Relaxed surfaces of NiAs (P63/mmc)

Miller indices refer to the conventional cell with roughly a = 3.6 Å, c = 5.0 Å. A slab's termination, or an adsorbate's site, needn't be the most stable one. Unless it was free, the lattice is the bulk crystal's, which may come from another functional.

A (10-10) slab with H added as an adsorbate (24 As, 1 H and 24 Ni atoms), relaxed in RPBE with the first 28 atoms held:
49
Lattice="5.0883 7.3511 0 -5.0883 7.3511 0 0 0 22.4683" pbc="T T F"
As -1.585 3.682 5.895
As -0.966 7.358 5.895
As 4.122 7.358 5.895
As -1.585 11.033 5.895
Ni -0.052 2.142 6.978
Ni -0.052 5.223 6.978
Ni -2.499 5.817 6.978
Ni 2.589 5.817 6.978
Ni -2.499 8.898 6.978
Ni 2.589 8.898 6.978
Ni -0.052 9.493 6.978
Ni -0.052 12.574 6.978
As 1.568 3.682 7.759
As -4.119 7.358 7.759
As 0.969 7.358 7.759
As 1.568 11.033 7.759
As -1.275 1.845 9.029
As -1.275 5.52 9.029
As 3.813 5.52 9.029
As -1.275 9.196 9.029
Ni 0.059 3.682 9.833
Ni -2.61 7.358 9.833
Ni 2.478 7.358 9.833
Ni 0.059 11.033 9.833
Ni -2.485 3.682 10.119
Ni -0.066 7.358 10.119
Ni 5.022 7.358 10.119
Ni -2.485 11.033 10.119
As 1.268 1.844 10.91
As -3.791 5.525 10.945
As 1.24 5.515 10.945
As 1.268 9.196 10.917
As -1.012 3.641 12.147
As -1.538 7.398 12.147
As 3.492 7.326 12.199
As -0.957 11.065 12.197
Ni 0.033 1.532 12.947
Ni -2.584 9.505 12.947
Ni 2.458 5.198 12.983
Ni 0.046 8.945 12.97
Ni 2.49 9.449 12.97
Ni 0.079 13.192 12.982
Ni -2.531 5.303 13.086
Ni -0.02 5.736 13.086
As 0.972 3.607 14.067
H -1.277 5.519 14.123
As 1.531 7.347 14.065
As -3.523 7.431 14.068
As 1.004 11.045 14.066

A (10-10) slab with H added as an adsorbate (24 As, 1 H and 24 Ni atoms), relaxed in RPBE with the first 28 atoms held:
49
Lattice="5.0883 7.3511 0 -5.0883 7.3511 0 0 0 22.4683" pbc="T T F"
As -1.585 3.682 5.895
As -0.966 7.358 5.895
As 4.122 7.358 5.895
As -1.585 11.033 5.895
Ni -0.052 2.142 6.978
Ni -0.052 5.223 6.978
Ni -2.499 5.817 6.978
Ni 2.589 5.817 6.978
Ni -2.499 8.898 6.978
Ni 2.589 8.898 6.978
Ni -0.052 9.493 6.978
Ni -0.052 12.574 6.978
As 1.568 3.682 7.759
As -4.119 7.358 7.759
As 0.969 7.358 7.759
As 1.568 11.033 7.759
As -1.275 1.845 9.029
As -1.275 5.52 9.029
As 3.813 5.52 9.029
As -1.275 9.196 9.029
Ni 0.059 3.682 9.833
Ni -2.61 7.358 9.833
Ni 2.478 7.358 9.833
Ni 0.059 11.033 9.833
Ni -2.485 3.682 10.119
Ni -0.066 7.358 10.119
Ni 5.022 7.358 10.119
Ni -2.485 11.033 10.119
As -3.777 9.17 10.922
As 1.221 9.209 10.936
As 1.259 12.87 10.912
As 1.267 5.524 10.971
As -0.896 3.62 12.135
As -1.365 7.257 12.22
As 3.499 7.469 12.183
As -1.182 11.084 12.279
Ni -2.588 5.164 12.921
Ni 2.507 9.644 12.882
Ni 0.035 13.199 12.947
Ni 0.086 1.525 12.97
Ni 0.057 9.057 13.037
Ni -2.54 9.222 12.977
Ni 2.501 5.525 13.055
Ni 0.008 5.5 13.159
As -3.48 7.252 14.042
As 0.936 11.097 14.04
As 1.297 3.585 14.066
As 1.237 7.3 14.219
H -0.09 6.236 14.624

A (10-10) slab with H added as an adsorbate (24 As, 1 H and 24 Ni atoms), relaxed in RPBE with the first 28 atoms held:
49
Lattice="5.0883 7.3511 0 -5.0883 7.3511 0 0 0 22.4683" pbc="T T F"
As -1.585 3.682 5.895
As -0.966 7.358 5.895
As 4.122 7.358 5.895
As -1.585 11.033 5.895
Ni -0.052 2.142 6.978
Ni -0.052 5.223 6.978
Ni -2.499 5.817 6.978
Ni 2.589 5.817 6.978
Ni -2.499 8.898 6.978
Ni 2.589 8.898 6.978
Ni -0.052 9.493 6.978
Ni -0.052 12.574 6.978
As 1.568 3.682 7.759
As -4.119 7.358 7.759
As 0.969 7.358 7.759
As 1.568 11.033 7.759
As -1.275 1.845 9.029
As -1.275 5.52 9.029
As 3.813 5.52 9.029
As -1.275 9.196 9.029
Ni 0.059 3.682 9.833
Ni -2.61 7.358 9.833
Ni 2.478 7.358 9.833
Ni 0.059 11.033 9.833
Ni -2.485 3.682 10.119
Ni -0.066 7.358 10.119
Ni 5.022 7.358 10.119
Ni -2.485 11.033 10.119
As 1.248 9.207 10.933
As 1.248 12.859 10.933
As 1.277 5.533 10.954
As -3.811 9.183 10.954
As -0.955 3.682 12.134
As -1.464 7.246 12.191
As 3.624 7.47 12.191
As -1.215 11.033 12.312
Ni -2.588 5.159 12.962
Ni 2.545 5.542 13.018
Ni 0.055 8.97 13
Ni -2.543 9.173 13.018
Ni 2.5 9.557 12.962
Ni 0.055 13.096 13
Ni 0.072 1.648 13.06
Ni 0.072 5.717 13.06
As -3.545 7.247 14.081
As 1.543 7.469 14.081
As 0.916 11.033 14.074
As 1.42 3.682 14.151
H 2.193 3.682 15.5

A (10-10) slab with CH3 added as an adsorbate (24 As, 1 C, 3 H and 24 Ni atoms), relaxed in RPBE with the first 28 atoms held:
52
Lattice="5.0883 7.3511 0 -5.0883 7.3511 0 0 0 22.4683" pbc="T T F"
As -1.585 3.682 5.895
As -0.966 7.358 5.895
As 4.122 7.358 5.895
As -1.585 11.033 5.895
Ni -0.052 2.142 6.978
Ni -0.052 5.223 6.978
Ni -2.499 5.817 6.978
Ni 2.589 5.817 6.978
Ni -2.499 8.898 6.978
Ni 2.589 8.898 6.978
Ni -0.052 9.493 6.978
Ni -0.052 12.574 6.978
As 1.568 3.682 7.759
As -4.119 7.358 7.759
As 0.969 7.358 7.759
As 1.568 11.033 7.759
As -1.275 1.845 9.029
As -1.275 5.52 9.029
As 3.813 5.52 9.029
As -1.275 9.196 9.029
Ni 0.059 3.682 9.833
Ni -2.61 7.358 9.833
Ni 2.478 7.358 9.833
Ni 0.059 11.033 9.833
Ni -2.485 3.682 10.119
Ni -0.066 7.358 10.119
Ni 5.022 7.358 10.119
Ni -2.485 11.033 10.119
As -3.803 5.531 10.937
As 1.258 5.507 10.946
As -3.803 9.185 10.937
As 1.258 9.209 10.946
As 3.507 7.358 12.14
As -1.094 3.572 12.203
As -1.094 11.143 12.203
As -1.372 7.358 12.284
Ni 0.041 1.498 12.977
Ni -2.604 5.307 13.005
Ni -0.009 5.507 13.011
Ni -0.009 9.209 13.011
Ni -2.604 9.409 13.005
Ni 0.041 13.217 12.977
Ni 2.469 5.36 13.056
Ni 2.469 9.356 13.056
As 1.016 3.588 14.08
As -3.475 7.358 14.085
As 1.145 7.358 14.105
As 1.016 11.128 14.08
H -0.457 7.358 16.143
C 0.636 7.358 16.056
H 1.055 6.457 16.518
H 1.055 8.259 16.518

A (10-10) slab (24 As and 24 Ni atoms), relaxed in RPBE with the first 28 atoms held:
48
Lattice="5.0883 7.3511 0 -5.0883 7.3511 0 0 0 22.4683" pbc="T T F"
As -1.585 3.682 5.895
As -0.966 7.358 5.895
As 4.122 7.358 5.895
As -1.585 11.033 5.895
Ni -0.052 2.142 6.978
Ni -0.052 5.223 6.978
Ni -2.499 5.817 6.978
Ni 2.589 5.817 6.978
Ni -2.499 8.898 6.978
Ni 2.589 8.898 6.978
Ni -0.052 9.493 6.978
Ni -0.052 12.574 6.978
As 1.568 3.682 7.759
As -4.119 7.358 7.759
As 0.969 7.358 7.759
As 1.568 11.033 7.759
As -1.275 1.845 9.029
As -1.275 5.52 9.029
As 3.813 5.52 9.029
As -1.275 9.196 9.029
Ni 0.059 3.682 9.833
Ni -2.61 7.358 9.833
Ni 2.478 7.358 9.833
Ni 0.059 11.033 9.833
Ni -2.485 3.682 10.119
Ni -0.066 7.358 10.119
Ni 5.022 7.358 10.119
Ni -2.485 11.033 10.119
As 1.268 1.845 10.917
As -3.82 5.519 10.917
As 1.269 5.52 10.922
As 1.269 9.196 10.922
As -0.976 3.686 12.196
As -1.583 7.358 12.19
As 3.515 7.358 12.188
As -0.976 11.029 12.196
Ni 0.045 1.551 12.967
Ni -2.595 5.226 12.97
Ni 2.493 5.226 12.976
Ni 0.042 5.826 12.972
Ni 0.042 8.89 12.972
Ni -2.595 9.489 12.97
Ni 2.493 9.489 12.976
Ni 0.045 13.165 12.967
As 0.96 3.683 14.057
As -3.521 7.358 14.058
As 1.585 7.358 14.056
As 0.96 11.032 14.057
